Relaxed structures: Pm-3m ScAl3(100) on P4/mmm Sr2Nb5O9(001)

1 cell of ScAl3(100) on 1 of Sr2Nb5O9(001), with [001] along [100]; the film is strained by +1.5% and +1.5% in the plane and −0.7% along its normal. The learned potential PET-MAD placed the film on the substrate, for up to three pairs of terminations. DFT then relaxed up to 6 Å on each side of the interface, with the rest of the substrate held and the rest of the film rigid, and the same atoms of each slab alone.

The interface (9 Al, 5 Nb, 9 O, 3 Sc and 2 Sr atoms), relaxed in r2SCAN+rVV10:
28
Lattice="4.14 0 0 0 4.14 0 0 0 35.84" pbc="T T F"
O 2.045 2.054 6.939
Sr 0.017 0.004 7.275
Nb 2.071 2.069 8.888
O 4.137 2.071 8.886
O 2.075 4.136 8.885
O 2.061 2.063 10.842
Sr 0.005 0.003 11.07
O 4.138 2.069 12.775
O 2.07 4.138 12.775
Nb 2.068 2.068 12.957
Nb 0 2.068 14.908
Nb 2.069 4.139 14.908
O 4.139 4.138 14.974
Nb 2.07 2.068 16.982
O 4.139 2.069 17.022
O 2.07 4.138 17.022
Al 0 2.068 18.904
Al 2.07 4.138 18.903
Sc 2.07 2.068 20.764
Al 0 4.138 20.78
Al 0.001 2.068 22.831
Al 2.071 4.138 22.831
Sc 2.071 2.068 24.826
Al 0.002 4.139 24.839
Al 0.002 2.072 26.889
Al 2.071 4.139 26.889
Al 0.001 0 28.901
Sc 2.071 2.069 28.877

The strained slab of Pm-3m ScAl3(100) alone (9 Al and 3 Sc atoms), relaxed in r2SCAN+rVV10:
12
Lattice="4.14 0 0 0 4.14 0 0 0 24" pbc="T T F"
Al 2.076 0 6.897
Al 0.005 2.071 6.897
Al 0.006 0.001 8.896
Sc 2.075 2.071 8.961
Al 2.076 0 10.998
Al 0.005 2.071 10.998
Al 0.006 0.002 13.027
Sc 2.075 2.07 13.014
Al 2.076 0.002 15.077
Al 0.007 2.074 15.077
Al 0.006 0.003 17.089
Sc 2.075 2.071 17.065

The interface (9 Al, 5 Nb, 9 O, 3 Sc and 2 Sr atoms), relaxed in r2SCAN+rVV10:
28
Lattice="4.14 0 0 0 4.14 0 0 0 35.84" pbc="T T F"
O 2.045 2.054 6.726
Sr 0.017 0.004 7.062
Nb 2.071 2.069 8.675
O 4.137 2.071 8.673
O 2.075 4.136 8.672
O 2.061 2.063 10.629
Sr 0.005 0.003 10.857
O 2.071 4.137 12.542
O 4.139 2.068 12.58
Nb 2.069 2.067 12.737
Nb 0 2.067 14.735
O 0 4.137 14.725
Nb 2.07 4.136 14.695
O 2.071 4.137 16.73
O 0.001 2.067 16.85
Nb 2.071 2.067 16.836
Sc 0.002 2.065 19.028
Al 2.072 4.135 18.954
Al 0.003 4.135 21.005
Al 2.073 2.065 21.07
Sc 0.004 2.064 23.056
Al 2.073 4.134 23.06
Al 2.075 2.065 25.109
Al 0.002 4.133 25.111
Sc 0.001 2.063 27.12
Al 2.073 4.135 27.18
Al 2.072 2.067 29.192
Al 0.005 4.131 29.192

The strained slab of Pm-3m ScAl3(100) alone (9 Al and 3 Sc atoms), relaxed in r2SCAN+rVV10:
12
Lattice="4.14 0 0 0 4.14 0 0 0 24" pbc="T T F"
Sc 0.01 2.062 6.92
Al 2.079 4.132 7.019
Al 2.08 2.062 8.941
Al 0.01 4.132 8.941
Sc 0.01 2.062 10.974
Al 2.08 4.132 10.982
Al 2.082 2.063 13.005
Al 0.008 4.131 13.007
Sc 0.008 2.06 15.016
Al 2.079 4.133 15.076
Al 2.078 2.064 17.088
Al 0.012 4.129 17.088

The interface (9 Al, 5 Nb, 9 O, 3 Sc and 2 Sr atoms), relaxed in r2SCAN+rVV10:
28
Lattice="4.14 0 0 0 4.14 0 0 0 35.84" pbc="T T F"
O 2.065 0.003 6.554
O 0.001 2.073 6.556
Nb 2.075 2.077 6.675
Nb 0.001 2.069 8.614
Nb 2.073 4.134 8.615
O 0.001 4.139 8.738
Nb 2.072 2.071 10.654
O 2.07 0 10.804
O 0 2.07 10.804
Sr 0 4.138 12.503
O 2.074 2.075 12.732
O 2.074 0.005 14.671
O 0.004 2.076 14.671
Nb 2.073 2.075 14.67
Sr 0.003 0.004 16.27
O 2.075 2.076 16.69
Sc 2.075 2.076 18.794
Al 0.004 0.006 19.363
Al 2.075 0.006 21.103
Al 0.005 2.076 21.103
Al 0.005 0.007 23.155
Sc 2.075 2.076 23.165
Al 2.073 0.005 25.194
Al 0.006 2.077 25.192
Sc 2.072 2.075 27.203
Al 0.004 0.008 27.263
Al 2.076 0.003 29.275
Al 0.003 2.079 29.275
